Relaxed surfaces of Pt4Cu3Au12 (R3)

Miller indices refer to the conventional cell with roughly a = 12.3 Å, c = 6.9 Å. A slab's termination, or an adsorbate's site, needn't be the most stable one. Unless it was free, the lattice is the bulk crystal's, which may come from another functional.

A (0001) slab with S added as an adsorbate (Au48Cu12Pt16S), relaxed in RPBE with the first 38 atoms held:
77
Lattice="12.5914 0 0 6.2957 10.9045 0 0 0 21.4892" pbc="T T F"
Au 7.591 0.561 5.831
Au 12.93 2.802 5.833
Au 2.986 4.05 5.831
Au 8.31 6.294 5.831
Au 8.553 9.211 5.833
Au 16.291 9.796 5.833
Au 5.226 2.259 5.909
Au 8.022 3.397 5.909
Au 5.639 5.249 5.909
Au 13.205 5.706 5.971
Au 10.93 7.52 5.971
Au 13.639 8.583 5.971
Pt 0 0 6.085
Cu 2.654 1.064 6.068
Cu 10.343 1.766 6.068
Pt 10.653 4.505 6.062
Pt 15.955 6.974 6.062
Cu 5.89 8.075 6.068
Pt 11.166 10.331 6.062
Au 9.279 0.419 8.218
Au 2.019 2.659 8.218
Au 7.589 7.826 8.218
Pt 4.302 0.897 8.318
Au 11.919 1.589 8.34
Pt 9.664 3.277 8.318
Cu 12.191 4.403 8.319
Au 14.91 5.596 8.312
Au 9.982 6.099 8.312
Pt 4.921 6.731 8.318
Cu 15.274 8.356 8.319
Cu 10.309 9.049 8.319
Au 17.847 9.528 8.34
Au 12.882 10.115 8.312
Au 8.008 10.692 8.34
Au 6.904 2.075 8.402
Au 4.641 3.888 8.402
Au 7.342 4.941 8.402
Pt 12.591 7.27 8.414
Pt 11.237 3.086 10.632
Au 13.921 4.214 10.577
Au 9.256 7.654 10.58
Pt 16.88 8.17 10.647
Au 14.594 9.939 10.606
Pt 9.65 10.542 10.633
Cu 5.902 0.761 10.667
Au 1.031 1.352 10.727
Au 8.62 1.945 10.675
Au 3.706 2.469 10.675
Cu 8.979 4.716 10.673
Cu 4.001 5.386 10.668
Au 11.586 5.9 10.661
Au 6.566 6.459 10.689
Au 14.261 7.085 10.662
Au 11.893 8.818 10.658
Au 10.928 0.193 10.786
Pt 6.311 3.619 10.761
Au 6.921 9.334 10.768
Cu 2.72 1.107 12.892
Cu 10.327 1.842 12.864
Pt 10.577 4.582 12.912
Pt 15.895 6.797 12.876
Cu 5.89 7.883 12.943
Pt 11.262 10.362 12.908
Au 7.573 0.57 13.022
Au 8.292 6.283 13.021
Pt 0.157 0.14 13.1
Au 5.266 2.237 13.11
Au 12.873 2.91 13.079
Au 8.014 3.426 13.091
Au 2.955 3.983 13.069
Au 5.588 5.139 13.088
Au 8.687 9.25 13.063
Au 16.123 9.7 13.144
Au 13.236 5.737 13.214
Au 10.907 7.443 13.199
Au 13.524 8.588 13.183
S 5.545 9.507 14.478

A (0001) slab with S added as an adsorbate (Au48Cu12Pt16S), relaxed in RPBE with the first 38 atoms held:
77
Lattice="12.5914 0 0 6.2957 10.9045 0 0 0 21.4892" pbc="T T F"
Au 7.591 0.561 5.831
Au 12.93 2.802 5.833
Au 2.986 4.05 5.831
Au 8.31 6.294 5.831
Au 8.553 9.211 5.833
Au 16.291 9.796 5.833
Au 5.226 2.259 5.909
Au 8.022 3.397 5.909
Au 5.639 5.249 5.909
Au 13.205 5.706 5.971
Au 10.93 7.52 5.971
Au 13.639 8.583 5.971
Pt 0 0 6.085
Cu 2.654 1.064 6.068
Cu 10.343 1.766 6.068
Pt 10.653 4.505 6.062
Pt 15.955 6.974 6.062
Cu 5.89 8.075 6.068
Pt 11.166 10.331 6.062
Au 9.279 0.419 8.218
Au 2.019 2.659 8.218
Au 7.589 7.826 8.218
Pt 4.302 0.897 8.318
Au 11.919 1.589 8.34
Pt 9.664 3.277 8.318
Cu 12.191 4.403 8.319
Au 14.91 5.596 8.312
Au 9.982 6.099 8.312
Pt 4.921 6.731 8.318
Cu 15.274 8.356 8.319
Cu 10.309 9.049 8.319
Au 17.847 9.528 8.34
Au 12.882 10.115 8.312
Au 8.008 10.692 8.34
Au 6.904 2.075 8.402
Au 4.641 3.888 8.402
Au 7.342 4.941 8.402
Pt 12.591 7.27 8.414
Au 13.904 4.189 10.594
Au 9.282 7.656 10.576
Pt 16.907 8.193 10.638
Au 14.589 9.955 10.579
Cu 5.916 0.772 10.664
Au 8.604 1.973 10.667
Au 3.689 2.466 10.688
Pt 11.239 3.099 10.665
Cu 8.973 4.735 10.663
Cu 4.013 5.414 10.673
Au 11.605 5.905 10.656
Au 6.601 6.48 10.676
Au 14.29 7.089 10.663
Au 11.916 8.812 10.659
Au 6.955 9.356 10.727
Pt 9.664 10.548 10.653
Au 10.937 0.223 10.752
Au 1.029 1.352 10.798
Pt 6.288 3.65 10.759
Cu 10.207 1.796 12.867
Pt 10.537 4.636 12.884
Pt 15.941 6.889 12.916
Cu 5.876 8.034 12.89
Pt 11.348 10.346 12.886
Cu 2.847 0.996 12.981
Au 3.004 4.084 12.992
Au 7.658 0.568 13.067
Au 5.325 2.254 13.066
Au 7.999 3.472 13.092
Au 5.62 5.237 13.1
Au 8.273 6.333 13.078
Au 8.677 9.166 13.06
Au 16.265 9.703 13.075
Pt 6.267 10.775 13.136
Au 13.259 5.741 13.183
Au 10.952 7.465 13.21
Au 13.612 8.603 13.224
Au 12.654 2.905 13.254
S 1.211 1.194 14.509

A (0001) slab with S added as an adsorbate (Au48Cu12Pt16S), relaxed in RPBE with the first 38 atoms held:
77
Lattice="12.5914 0 0 6.2957 10.9045 0 0 0 21.4892" pbc="T T F"
Au 13.249 5.724 5.788
Au 10.924 7.473 5.788
Au 13.601 8.612 5.788
Pt 0 0 5.934
Au 7.634 0.557 5.949
Au 5.278 2.243 5.903
Au 12.86 2.825 5.874
Au 8.009 3.449 5.903
Au 2.961 4.015 5.949
Au 5.599 5.212 5.903
Au 8.292 6.333 5.949
Au 8.608 9.259 5.874
Au 16.306 9.725 5.874
Pt 10.578 4.567 6.041
Pt 15.939 6.878 6.041
Pt 11.257 10.364 6.041
Cu 2.689 1.082 6.065
Cu 10.31 1.788 6.065
Cu 5.888 8.035 6.065
Au 10.936 0.253 8.23
Au 1.047 1.307 8.23
Pt 6.296 3.635 8.218
Au 6.904 9.345 8.23
Cu 5.896 0.769 8.313
Au 8.614 1.961 8.32
Au 3.686 2.464 8.32
Pt 11.217 3.096 8.313
Cu 8.978 4.721 8.313
Cu 4.014 5.414 8.313
Au 11.551 5.893 8.292
Au 6.586 6.48 8.32
Au 14.304 7.057 8.292
Pt 16.893 8.166 8.313
Au 11.919 8.859 8.292
Pt 9.664 10.547 8.313
Au 13.885 4.191 8.414
Au 9.279 7.689 8.414
Au 14.611 9.929 8.414
Au 6.925 2.097 10.593
Pt 9.677 3.308 10.633
Au 4.64 3.87 10.591
Au 7.337 4.95 10.588
Au 9.963 6.169 10.644
Pt 4.911 6.715 10.625
Pt 12.594 7.286 10.577
Cu 15.238 8.37 10.647
Au 17.811 9.525 10.648
Au 12.931 10.125 10.644
Au 9.297 0.418 10.74
Pt 4.31 0.917 10.652
Au 11.943 1.605 10.703
Cu 12.223 4.414 10.677
Au 14.869 5.573 10.657
Au 7.583 7.852 10.744
Cu 10.318 9.052 10.658
Au 8.007 10.692 10.658
Au 1.979 2.669 10.8
Cu 2.877 1.062 12.921
Cu 10.252 1.814 12.868
Pt 10.603 4.624 12.877
Pt 15.951 6.975 12.886
Cu 5.87 8.033 12.886
Pt 11.308 10.329 12.891
Au 13.222 5.784 13.036
Au 10.952 7.522 13.038
Au 13.642 8.61 13.048
Pt 6.256 10.743 12.972
Au 5.315 2.3 13.074
Au 8.024 3.456 13.086
Au 3.03 4.104 13.099
Au 5.656 5.27 13.073
Au 8.665 9.177 13.09
Au 16.239 9.768 13.122
Au 7.647 0.605 13.172
Au 8.28 6.339 13.168
Au 12.739 3.008 13.325
S 1.186 1.143 14.385
